Relaxed structures from a DFT study of an O vacancy holding one H in amorphous In-Ga-Zn oxide (In:Ga:Zn = 3:1:2)

They can include metastable forms and reference structures, such as a clean host or a free molecule. Learned potentials proposed many of the starting structures, and made any amorphous part.

A periodic cell (Ga12HIn36O95Zn24, charge +1), relaxed in r2SCAN:
168
Lattice="12.9662 0 0 0 12.9662 0 0 0 12.9662" pbc="T T T"
Ga 0.669 0.394 0.094
Ga 8.866 11.766 0.265
In 10.586 1.98 0.51
In 12.155 5.362 0.675
Zn 3.95 0.009 0.9
Zn 7.421 1.763 0.857
O 1.07 4.499 0.851
O 8.89 3.078 0.99
Zn 8.14 4.867 1.049
O 6.331 5.757 1.011
O 4.906 11.143 1.08
O 12.584 12.232 1.13
O 2.121 0.439 1.207
O 7.495 12.803 1.229
In 10.814 9.325 1.269
Zn 4.964 4.375 1.512
In 0.692 10.515 1.547
O 8.976 8.169 1.671
In 3.492 9.668 1.697
O 6.154 2.864 1.849
O 11.698 7.238 1.786
O 4.546 7.897 1.774
O 1.536 8.476 1.806
H 11.109 4.413 1.949
In 6.799 7.832 1.859
O 9.682 11.153 1.896
O 10.392 1.318 2.542
Ga 1.746 4.208 2.558
O 3.459 4.979 2.623
In 6.082 11.936 2.652
O 4.39 0.488 2.807
Zn 9.947 3.468 2.948
O 8.731 5.27 2.86
Zn 0.432 7.324 2.899
O 6.95 9.848 2.946
O 11.987 10.186 2.913
O 2.292 10.917 2.934
In 11.352 12.368 2.889
In 9.998 6.93 3.013
In 2.062 0.521 3.267
O 1.456 2.61 3.438
O 0.579 5.429 3.352
In 5.537 2.023 3.627
In 4.081 6.693 3.619
In 8.903 10.279 3.707
Zn 8.847 0.972 3.799
O 6.267 6.979 3.752
O 6.947 0.448 4.06
O 12.944 0.136 4.18
In 7.157 4.997 4.198
O 8.567 2.906 4.356
O 9.945 8.6 4.429
Zn 2.013 9.54 4.372
O 9.716 12.189 4.396
O 11.352 3.446 4.524
Zn 12.785 2.085 4.569
O 5.495 3.839 4.588
O 10.993 6.118 4.606
O 3.853 8.646 4.559
O 5.241 11.194 4.609
Ga 12.422 4.966 4.73
O 0.562 8.23 4.686
In 6 9.143 4.723
Zn 11.83 9.329 4.715
O 2.583 0.449 5.263
O 3.682 6.126 5.6
O 7.737 10.387 5.591
In 3.608 11.699 5.838
In 6.735 12.248 5.829
In 9.632 3.68 5.939
O 8.156 5.515 5.936
O 1.727 10.765 5.854
O 11.664 10.638 6.102
O 0.357 5.564 6.199
In 4.252 4.292 6.346
In 10.193 6.939 6.294
In 0.246 12.215 6.262
O 0.204 2.517 6.437
Ga 0.535 7.367 6.389
O 6.2 8.004 6.501
In 10.013 11.905 6.498
O 4.319 2.237 6.726
O 8.315 0.167 6.819
In 2.168 1.883 6.79
In 4.05 7.885 6.768
O 11.866 7.992 6.995
O 5.116 12.536 7.105
O 11.54 0.128 7.192
O 10.489 5.049 7.217
Ga 7.117 6.458 7.232
Zn 7.916 9.393 7.259
O 3.888 10.055 7.338
O 1.961 7.963 7.4
O 5.725 5.135 7.52
O 8.768 7.686 7.514
O 2.376 3.883 7.613
O 9.875 2.517 7.723
Zn 1.958 9.95 7.735
O 1.398 0.274 7.891
Zn 11.921 1.877 7.865
Zn 0.485 4.579 7.854
O 9.549 10.476 8.087
In 11.555 9.705 8.195
Ga 8.67 1.208 8.275
In 5.29 1.342 8.338
O 0.382 10.706 8.4
O 7.178 2.221 8.725
O 6.737 10.061 8.716
Ga 10.395 4.219 8.849
O 4.373 7.54 8.845
In 4.895 11.113 8.882
O 12.151 3.606 9.018
O 0.508 6.202 9.141
O 7.149 6.608 9.143
Zn 2.668 3.457 9.449
In 5.229 5.586 9.5
In 2.368 7.087 9.466
Zn 9.088 7.315 9.46
In 0.41 12.419 9.592
O 5.886 12.763 9.635
O 9.032 0.013 9.658
O 3.962 2.009 9.885
O 10.461 5.94 9.871
In 8.375 10.864 9.865
O 2.998 11.517 9.864
O 11.885 1.121 9.971
In 6.165 8.389 10.027
O 11.411 8.522 9.962
O 3.255 5.229 10.097
O 9.262 3.588 10.235
Ga 12.113 6.819 10.19
O 11.502 11.46 10.317
Ga 7.572 2.978 10.367
O 8.291 8.765 10.488
O 1.852 8.765 10.579
Ga 10.576 0.036 10.695
Zn 3.182 0.303 10.791
O 6.241 4.194 10.811
O 4.881 9.906 10.924
In 12.55 2.851 11.008
O 1.555 3.27 10.991
Ga 2.998 10.126 11.097
O 5.449 6.856 11.29
O 1.337 0.029 11.382
Zn 6.447 0.026 11.438
Zn 11.423 9.877 11.375
Zn 9.806 4.996 11.531
In 4.956 2.591 11.715
O 7.029 1.879 11.792
O 7.543 11.433 11.803
Zn 6.823 5.76 11.991
O 12.722 6.585 11.957
In 2.313 4.81 12.148
O 4.6 0.536 12.171
O 11.233 3.972 12.277
O 9.912 0.21 12.435
Zn 8.556 8.396 12.422
O 8.65 6.151 12.472
O 2.709 6.794 12.488
O 9.765 10.033 12.499
In 1.151 8.136 12.582
Zn 5.968 10.385 12.553
O 12.515 1.8 12.861
O 3.994 3.869 12.898
Zn 4.52 7.144 12.927
O 12.526 9.494 12.945
O 2.432 10.128 12.867
O 6.699 8.673 12.958

A periodic cell (Ga12HIn36O95Zn24, charge +1), relaxed in HSE06:
168
Lattice="12.9662 0 0 0 12.9662 0 0 0 12.9662" pbc="T T T"
O 6.692 8.675 0.011
Ga 0.685 0.388 0.097
Ga 8.868 11.77 0.268
In 10.601 1.957 0.526
In 12.154 5.364 0.663
Zn 7.43 1.766 0.842
Zn 3.954 0.023 0.912
O 1.064 4.515 0.862
O 8.92 3.064 1.015
O 6.314 5.763 1.006
Zn 8.141 4.865 1.065
O 4.908 11.143 1.087
O 12.619 12.221 1.142
O 2.126 0.464 1.228
O 7.493 12.797 1.226
In 10.809 9.322 1.272
Zn 4.954 4.369 1.504
In 0.689 10.49 1.553
O 8.967 8.155 1.66
In 3.49 9.666 1.674
O 6.171 2.874 1.843
O 11.676 7.238 1.787
O 4.542 7.91 1.788
O 1.526 8.466 1.785
H 11.104 4.461 1.943
In 6.791 7.835 1.864
O 9.68 11.146 1.896
O 10.421 1.288 2.542
Ga 1.741 4.237 2.568
O 3.461 4.989 2.636
In 6.079 11.937 2.65
O 4.42 0.509 2.81
O 8.712 5.276 2.881
Zn 0.413 7.339 2.894
O 11.985 10.187 2.902
O 2.297 10.875 2.914
In 11.374 12.353 2.888
Zn 9.924 3.464 2.953
In 9.986 6.933 3.01
O 6.949 9.848 2.963
In 2.061 0.579 3.274
O 1.444 2.637 3.437
O 0.575 5.449 3.366
In 5.593 2.022 3.612
In 4.09 6.697 3.626
O 6.261 6.975 3.743
In 8.896 10.285 3.703
Zn 8.878 0.949 3.816
O 6.963 0.431 4.059
O 12.955 0.143 4.181
In 7.141 5.021 4.212
O 8.582 2.874 4.37
O 9.941 8.618 4.394
Zn 2.024 9.547 4.383
O 9.738 12.163 4.402
O 11.342 3.466 4.527
Zn 12.775 2.098 4.568
O 5.522 3.813 4.6
O 10.971 6.14 4.612
O 3.861 8.632 4.583
O 5.241 11.201 4.609
Ga 12.4 4.987 4.723
O 0.559 8.245 4.686
In 5.989 9.158 4.728
Zn 11.815 9.335 4.713
O 2.608 0.476 5.252
O 3.711 6.112 5.601
O 7.726 10.384 5.59
O 1.745 10.803 5.849
In 3.621 11.727 5.833
In 6.745 12.243 5.824
In 9.618 3.667 5.942
O 8.129 5.493 5.947
O 11.68 10.639 6.112
O 0.324 5.578 6.2
In 10.204 6.922 6.319
In 0.243 12.224 6.256
O 0.206 2.504 6.434
In 4.263 4.284 6.352
Ga 0.528 7.376 6.381
O 6.191 8.001 6.485
In 10.027 11.89 6.503
O 8.326 0.133 6.824
In 2.159 1.882 6.797
O 4.299 2.248 6.761
In 4.049 7.883 6.761
O 11.859 7.998 6.99
O 5.135 12.545 7.093
O 11.538 0.125 7.171
O 10.457 5.034 7.214
Ga 7.099 6.458 7.225
Zn 7.924 9.393 7.257
O 3.896 10.071 7.327
O 1.96 7.971 7.382
O 5.71 5.137 7.536
O 8.763 7.676 7.498
O 2.362 3.872 7.618
O 9.862 2.505 7.715
Zn 1.962 9.966 7.716
O 1.384 0.272 7.886
Zn 11.916 1.873 7.858
Zn 0.482 4.584 7.851
O 9.568 10.467 8.095
In 11.572 9.701 8.197
Ga 8.672 1.189 8.27
In 5.278 1.341 8.341
O 0.386 10.703 8.419
O 7.173 2.186 8.725
O 6.746 10.067 8.722
Ga 10.393 4.215 8.847
O 4.361 7.544 8.83
In 4.898 11.106 8.87
O 12.139 3.603 9.018
O 0.502 6.217 9.134
O 7.131 6.628 9.129
In 2.361 7.083 9.442
Zn 2.675 3.473 9.461
In 5.219 5.604 9.504
Zn 9.069 7.308 9.451
In 0.412 12.42 9.598
O 5.825 12.767 9.642
O 9.041 12.958 9.652
O 3.961 2.016 9.889
O 10.461 5.945 9.866
In 8.384 10.847 9.866
O 3.012 11.495 9.867
O 11.887 1.121 9.971
In 6.162 8.392 10.019
O 11.431 8.53 9.959
O 3.254 5.251 10.097
O 9.24 3.599 10.211
Ga 12.111 6.823 10.191
Ga 7.556 2.987 10.345
O 11.524 11.473 10.343
O 8.285 8.762 10.492
O 1.877 8.73 10.592
Ga 10.58 0.035 10.697
Zn 3.205 0.279 10.793
O 6.225 4.195 10.79
O 4.893 9.897 10.915
In 12.547 2.843 11.006
O 1.527 3.318 10.986
Ga 3.011 10.101 11.088
O 5.452 6.87 11.283
O 1.348 0.031 11.379
Zn 6.454 0.035 11.423
Zn 11.435 9.879 11.382
Zn 9.815 4.978 11.519
In 4.953 2.589 11.702
O 7.022 1.894 11.778
O 7.55 11.435 11.793
Zn 6.81 5.76 11.991
O 12.714 6.594 11.959
O 4.606 0.55 12.181
In 2.313 4.808 12.163
O 11.245 3.964 12.272
O 9.909 0.214 12.433
Zn 8.541 8.418 12.434
O 8.64 6.096 12.475
O 2.705 6.774 12.528
O 9.77 10.033 12.507
In 1.157 8.125 12.582
Zn 5.971 10.386 12.551
O 12.508 1.774 12.845
O 3.992 3.855 12.886
Zn 4.521 7.133 12.935
O 2.444 10.111 12.853
O 12.526 9.479 12.956

A periodic cell (Ga12HIn36O95Zn24, charge +1), relaxed in r2SCAN:
168
Lattice="12.9662 0 0 0 12.9662 0 0 0 12.9662" pbc="T T T"
Zn 4.536 7.053 0.045
Ga 0.731 0.391 0.101
O 6.924 8.663 0.053
Ga 8.96 11.74 0.195
In 12.276 5.528 0.516
In 10.674 1.875 0.563
Zn 7.466 1.765 0.796
O 1.032 4.448 0.793
Zn 4.021 0.119 0.875
O 6.004 5.845 0.927
O 4.95 11.208 1.03
O 2.187 0.516 1.211
Zn 7.826 4.458 1.198
In 10.826 9.335 1.213
O 12.678 12.212 1.154
O 9.078 2.898 1.363
O 7.649 12.854 1.362
Zn 4.819 4.355 1.525
In 0.733 10.451 1.493
O 11.637 7.12 1.745
In 3.554 9.731 1.671
O 6.351 3.074 1.81
O 4.569 7.986 1.793
O 1.526 8.428 1.773
In 6.877 7.712 1.873
O 9.727 11.226 1.863
O 9.058 8.484 2.044
Ga 1.659 4.207 2.53
O 8.271 5.789 2.535
O 10.504 1.06 2.561
O 3.329 5.039 2.606
O 4.554 0.65 2.734
In 6.015 11.929 2.695
Zn 0.425 7.304 2.875
O 6.887 9.893 2.93
O 12.029 10.072 2.891
O 2.308 10.914 2.89
Zn 8.794 0.122 3.014
In 9.964 6.898 3.03
In 11.526 12.203 2.99
Zn 9.778 2.794 3.223
O 0.329 5.363 3.203
In 2.13 0.592 3.263
O 1.394 2.625 3.429
In 5.843 2.111 3.618
In 4.026 6.756 3.581
In 8.906 10.054 3.647
O 6.168 7.078 3.802
O 7.066 0.411 4.027
O 0.074 0.105 4.227
In 7.128 5.149 4.212
O 9.765 11.928 4.346
O 8.316 3.277 4.382
Zn 2.012 9.555 4.353
O 11.285 3.274 4.496
O 5.438 3.935 4.479
Zn 12.811 2.033 4.641
O 10.675 5.798 4.598
O 0.586 8.184 4.649
O 10.028 8.472 4.587
O 3.819 8.689 4.576
O 5.215 11.254 4.627
Ga 12.277 4.877 4.657
In 5.96 9.182 4.706
Zn 11.861 9.292 4.774
O 2.692 0.536 5.232
O 7.716 10.379 5.543
O 3.604 6.152 5.552
O 1.737 10.794 5.816
In 6.768 12.268 5.829
In 9.537 3.84 5.941
O 8.133 5.682 5.943
In 3.607 11.749 5.872
O 0.262 5.526 6.074
O 11.675 10.669 6.085
In 4.257 4.332 6.28
In 10.151 6.987 6.264
In 0.255 12.2 6.305
Ga 0.532 7.311 6.364
O 0.246 2.547 6.48
O 6.177 8.072 6.511
In 9.995 11.961 6.458
In 4.043 7.896 6.732
In 2.238 1.894 6.811
O 4.387 2.306 6.767
O 8.296 0.198 6.884
O 11.872 8.012 6.91
O 11.542 0.17 7.14
O 5.135 12.601 7.107
Ga 7.099 6.556 7.25
Zn 7.926 9.444 7.224
O 10.464 5.127 7.253
O 1.95 7.967 7.344
O 3.872 10.091 7.329
O 5.69 5.245 7.451
O 8.778 7.763 7.549
O 9.877 2.567 7.637
O 2.387 3.922 7.576
Zn 0.463 4.52 7.732
Zn 1.954 9.949 7.699
O 1.464 0.252 7.867
Zn 11.888 1.907 7.856
O 9.545 10.55 8.044
In 11.532 9.735 8.129
Ga 8.668 1.315 8.316
In 5.404 1.418 8.361
O 0.382 10.721 8.36
O 6.695 10.1 8.636
Ga 10.39 4.234 8.847
O 4.34 7.568 8.816
In 4.902 11.177 8.839
O 7.236 2.314 8.892
O 12.156 3.647 9.014
O 0.452 6.248 8.957
O 7.149 6.631 9.157
Zn 2.655 3.464 9.413
In 5.189 5.629 9.445
In 2.325 7.074 9.385
Zn 9.113 7.41 9.46
O 9.086 0.05 9.638
In 0.454 12.426 9.584
O 6.045 12.748 9.585
O 3.897 1.939 9.812
In 8.272 11.009 9.767
O 11.94 1.148 9.942
O 10.422 5.955 9.922
O 11.378 8.537 9.88
O 3.032 11.504 9.851
In 6.158 8.424 9.976
O 3.209 5.252 10.081
Ga 12.097 6.835 10.075
O 9.439 3.445 10.227
O 11.577 11.489 10.315
O 8.255 8.917 10.385
Ga 7.664 3.189 10.604
O 6.001 4.09 10.624
O 1.932 8.751 10.553
Ga 10.627 0.056 10.653
Zn 3.172 0.293 10.757
O 1.524 3.272 10.947
In 12.505 2.906 11.006
O 4.952 9.935 10.959
Ga 3.079 10.113 11.08
O 5.441 6.918 11.274
Zn 11.469 9.876 11.313
Zn 6.475 0.063 11.41
O 1.368 12.94 11.399
In 4.916 2.566 11.621
Zn 9.787 5.059 11.584
O 12.853 6.621 11.786
O 7.564 11.485 11.842
O 7.028 1.9 11.858
Zn 6.635 5.68 11.984
O 4.62 0.519 12.101
In 2.345 4.766 12.123
O 8.079 4.542 12.222
Zn 8.68 8.441 12.236
O 9.954 0.225 12.396
O 11.229 4.058 12.445
H 9.492 7.002 12.351
In 1.249 8.142 12.527
O 9.827 10.087 12.452
O 2.729 6.719 12.582
Zn 6.069 10.319 12.593
O 12.555 1.789 12.821
O 2.459 10.103 12.843
O 3.905 3.676 12.949
O 12.54 9.433 12.903

A periodic cell (Ga12HIn36O95Zn24, charge +1), relaxed in HSE06:
168
Lattice="12.9662 0 0 0 12.9662 0 0 0 12.9662" pbc="T T T"
Zn 4.537 7.056 0.041
Ga 0.74 0.384 0.108
O 6.923 8.668 0.081
Ga 8.951 11.739 0.188
In 12.274 5.54 0.481
In 10.691 1.821 0.585
Zn 7.482 1.768 0.777
O 1.035 4.497 0.813
Zn 4.021 0.122 0.894
O 5.998 5.86 0.927
O 4.949 11.2 1.046
O 2.183 0.514 1.239
Zn 7.864 4.451 1.199
In 10.814 9.349 1.213
O 12.697 12.203 1.169
O 7.641 12.851 1.35
O 9.116 2.877 1.354
Zn 4.832 4.355 1.519
In 0.724 10.43 1.504
O 11.625 7.082 1.743
O 1.501 8.413 1.746
In 3.545 9.723 1.651
O 6.377 3.08 1.812
O 4.555 7.989 1.805
In 6.861 7.709 1.879
O 9.712 11.235 1.861
O 9.068 8.485 2.047
Ga 1.663 4.237 2.545
O 8.276 5.782 2.544
O 10.512 1.039 2.576
O 3.348 5.037 2.623
O 4.587 0.66 2.737
In 6.012 11.925 2.699
Zn 0.412 7.306 2.874
O 12.012 10.073 2.883
O 2.304 10.86 2.878
Zn 8.805 0.073 2.995
In 9.962 6.898 3.022
O 6.891 9.891 2.95
In 11.538 12.193 3
Zn 9.793 2.79 3.225
In 2.112 0.641 3.276
O 0.357 5.378 3.25
O 1.383 2.644 3.421
In 5.881 2.104 3.602
In 4.042 6.75 3.594
In 8.901 10.039 3.652
O 6.172 7.068 3.794
O 7.078 0.395 4.022
O 0.075 0.109 4.229
In 7.132 5.138 4.207
O 9.779 11.889 4.349
O 8.33 3.276 4.38
Zn 2.024 9.554 4.372
O 11.282 3.294 4.501
O 5.47 3.9 4.499
Zn 12.799 2.042 4.641
O 10.675 5.82 4.595
O 10.021 8.47 4.583
O 3.827 8.669 4.598
O 5.214 11.253 4.622
Ga 12.268 4.894 4.669
O 0.579 8.195 4.653
In 5.95 9.186 4.709
Zn 11.848 9.293 4.776
O 2.696 0.55 5.228
O 7.702 10.371 5.545
O 3.633 6.136 5.558
O 1.756 10.826 5.818
In 6.779 12.261 5.818
In 9.52 3.831 5.945
O 8.109 5.667 5.939
In 3.622 11.77 5.863
O 0.237 5.542 6.094
O 11.695 10.67 6.093
In 4.271 4.322 6.287
In 10.146 6.984 6.26
In 0.258 12.206 6.313
Ga 0.523 7.323 6.364
O 0.247 2.539 6.473
O 6.16 8.069 6.5
In 10.011 11.948 6.456
In 4.036 7.891 6.732
In 2.223 1.897 6.816
O 4.36 2.311 6.789
O 8.31 0.168 6.876
O 11.859 8.014 6.905
O 11.541 0.169 7.12
O 5.156 12.607 7.086
O 10.428 5.123 7.244
Ga 7.08 6.554 7.234
Zn 7.925 9.444 7.227
O 1.947 7.977 7.337
O 3.88 10.108 7.321
O 5.678 5.24 7.468
O 8.767 7.753 7.527
O 9.86 2.557 7.625
O 2.376 3.908 7.586
Zn 0.468 4.533 7.746
Zn 1.959 9.965 7.691
Zn 11.879 1.91 7.841
O 1.444 0.267 7.876
O 9.567 10.539 8.044
In 11.552 9.73 8.122
Ga 8.661 1.295 8.301
In 5.379 1.423 8.36
O 0.383 10.736 8.368
O 6.708 10.117 8.655
Ga 10.39 4.241 8.838
O 4.332 7.571 8.808
In 4.906 11.177 8.821
O 7.225 2.28 8.881
O 12.144 3.646 9.011
O 0.458 6.264 8.967
O 7.131 6.65 9.136
Zn 2.657 3.481 9.431
In 2.326 7.077 9.384
Zn 9.085 7.386 9.44
In 5.188 5.641 9.452
O 9.08 0.027 9.629
In 0.447 12.437 9.592
O 5.949 12.775 9.595
O 3.891 1.956 9.825
In 8.31 10.97 9.774
O 11.929 1.157 9.949
O 10.425 5.967 9.91
O 11.409 8.559 9.873
O 3.051 11.49 9.857
In 6.154 8.425 9.97
O 3.216 5.27 10.082
Ga 12.095 6.851 10.073
O 9.409 3.469 10.195
O 11.59 11.508 10.338
O 8.253 8.9 10.384
Ga 10.618 0.06 10.648
Ga 7.649 3.182 10.582
O 6.001 4.09 10.612
O 1.943 8.739 10.555
Zn 3.196 0.277 10.759
In 12.501 2.905 11.007
O 1.496 3.33 10.954
O 4.957 9.915 10.962
Ga 3.09 10.097 11.074
O 5.459 6.921 11.266
Zn 11.477 9.883 11.318
Zn 6.469 0.063 11.395
O 1.373 12.955 11.396
In 4.917 2.568 11.614
Zn 9.786 5.039 11.566
O 7.021 1.902 11.843
O 12.843 6.654 11.784
O 7.564 11.483 11.824
Zn 6.628 5.664 11.996
O 4.619 0.538 12.122
In 2.351 4.777 12.139
O 8.081 4.536 12.228
Zn 8.668 8.445 12.245
O 9.945 0.223 12.39
O 11.255 4.069 12.413
H 9.495 6.999 12.363
In 1.248 8.147 12.523
O 9.823 10.091 12.455
O 2.729 6.726 12.569
Zn 6.068 10.318 12.594
O 12.552 1.775 12.822
O 2.463 10.091 12.832
O 3.921 3.692 12.931
O 12.529 9.434 12.918

A periodic cell (Ga12HIn36O95Zn24, charge +1), relaxed in r2SCAN:
168
Lattice="12.9662 0 0 0 12.9662 0 0 0 12.9662" pbc="T T T"
O 3.904 3.718 0.009
Zn 4.594 7.047 0.013
Ga 0.712 0.416 0.14
O 6.795 8.767 0.111
Ga 8.933 11.754 0.209
In 12.252 5.515 0.518
In 10.651 1.875 0.582
Zn 7.462 1.782 0.796
O 1.03 4.472 0.807
Zn 4.006 0.166 0.916
O 6.077 5.877 0.925
O 4.894 11.249 1.059
O 2.169 0.542 1.246
Zn 7.787 4.488 1.214
In 10.808 9.332 1.229
O 12.662 12.217 1.167
O 9.057 2.91 1.372
O 7.626 12.876 1.375
Zn 4.835 4.416 1.53
In 0.719 10.452 1.509
O 11.598 7.114 1.733
In 3.541 9.71 1.674
O 6.332 3.082 1.813
O 4.537 7.955 1.809
O 1.503 8.417 1.771
In 6.844 7.759 1.894
O 9.696 11.22 1.868
O 9.024 8.454 2.022
Ga 1.653 4.221 2.549
O 10.477 1.063 2.576
O 3.327 5.05 2.619
O 8.298 5.723 2.599
In 5.985 11.937 2.718
O 4.534 0.673 2.778
Zn 0.403 7.298 2.873
O 12.008 10.073 2.901
O 2.299 10.889 2.9
Zn 8.767 0.129 3.034
O 6.865 9.901 2.954
In 11.507 12.206 2.999
In 9.947 6.896 3.054
Zn 9.749 2.811 3.233
O 0.309 5.366 3.213
In 2.11 0.621 3.294
O 1.377 2.645 3.456
In 5.847 2.125 3.641
In 4.021 6.755 3.616
In 8.886 10.047 3.651
O 6.173 7.082 3.818
O 7.042 0.397 4.05
O 0.052 0.115 4.235
In 7.126 5.151 4.256
O 9.748 11.918 4.34
O 8.294 3.247 4.424
Zn 2.001 9.543 4.362
O 11.259 3.289 4.499
O 5.434 3.943 4.511
O 10.692 5.837 4.629
O 10.005 8.48 4.594
O 3.812 8.685 4.61
O 5.192 11.238 4.648
Zn 12.771 2.035 4.654
Ga 12.268 4.884 4.683
O 0.573 8.177 4.651
In 5.958 9.168 4.739
Zn 11.847 9.281 4.787
O 2.649 0.518 5.263
O 3.622 6.148 5.59
O 7.71 10.348 5.563
O 1.704 10.786 5.821
In 6.742 12.225 5.845
In 3.575 11.729 5.878
In 9.533 3.825 5.964
O 8.136 5.668 5.987
O 0.286 5.522 6.083
O 11.675 10.66 6.096
In 4.268 4.335 6.334
In 10.147 6.982 6.32
In 0.236 12.207 6.327
Ga 0.534 7.308 6.369
In 9.995 11.931 6.437
O 0.221 2.573 6.483
O 6.17 8.042 6.531
In 2.204 1.912 6.808
O 4.357 2.293 6.762
In 4.039 7.898 6.766
O 8.291 0.163 6.852
O 11.881 8.014 6.929
O 11.504 0.205 7.098
O 5.103 12.585 7.116
O 10.515 5.094 7.235
Ga 7.104 6.548 7.29
Zn 7.958 9.409 7.257
O 1.947 7.958 7.359
O 3.822 10.093 7.359
O 5.699 5.211 7.53
O 2.382 3.917 7.605
O 8.804 7.741 7.638
O 9.865 2.585 7.699
Zn 1.9 9.925 7.695
Zn 0.459 4.526 7.752
O 1.419 0.293 7.892
Zn 11.894 1.905 7.882
O 9.537 10.578 8.047
Ga 8.69 1.269 8.248
In 11.509 9.728 8.158
In 5.346 1.378 8.345
O 0.357 10.75 8.358
O 6.638 10.135 8.559
O 7.21 2.267 8.755
Ga 10.412 4.277 8.873
O 4.345 7.574 8.852
In 4.85 11.183 8.859
O 12.156 3.626 9.038
O 0.508 6.225 8.99
O 7.131 6.661 9.17
Zn 2.661 3.478 9.438
In 2.355 7.075 9.426
In 5.242 5.638 9.542
O 9.072 0.09 9.646
In 0.476 12.427 9.62
O 6.053 12.736 9.599
Zn 9.029 7.333 9.675
In 8.176 11.089 9.713
O 3.958 1.998 9.865
O 10.524 5.935 9.873
O 11.443 8.553 9.916
O 2.994 11.58 9.894
O 11.925 1.154 9.97
In 6.134 8.462 9.965
O 3.258 5.24 10.118
Ga 12.135 6.839 10.073
O 9.314 3.621 10.279
O 8.19 9.054 10.338
O 11.591 11.501 10.343
Ga 7.61 3.05 10.395
O 1.909 8.779 10.548
Ga 10.619 0.049 10.666
O 6.185 4.173 10.749
Zn 3.173 0.365 10.825
O 4.91 9.981 10.935
In 12.512 2.907 11.031
O 1.528 3.29 10.972
Ga 3.036 10.149 11.086
O 5.548 6.917 11.303
Zn 11.468 9.884 11.333
O 1.362 0.04 11.432
Zn 6.436 0.08 11.439
Zn 9.731 5.097 11.609
In 4.975 2.655 11.669
O 7.074 1.914 11.821
O 12.865 6.613 11.806
O 8.77 6.741 11.834
O 7.538 11.519 11.864
Zn 7.01 5.878 12.04
In 2.342 4.799 12.141
O 4.632 0.6 12.154
Zn 8.516 8.634 12.223
O 9.942 0.226 12.406
O 11.169 4.063 12.443
H 8.048 4.46 12.537
O 2.768 6.762 12.53
In 1.243 8.146 12.535
O 9.819 10.087 12.47
Zn 5.988 10.41 12.587
O 12.543 1.823 12.866
O 12.528 9.436 12.925
O 2.44 10.116 12.854
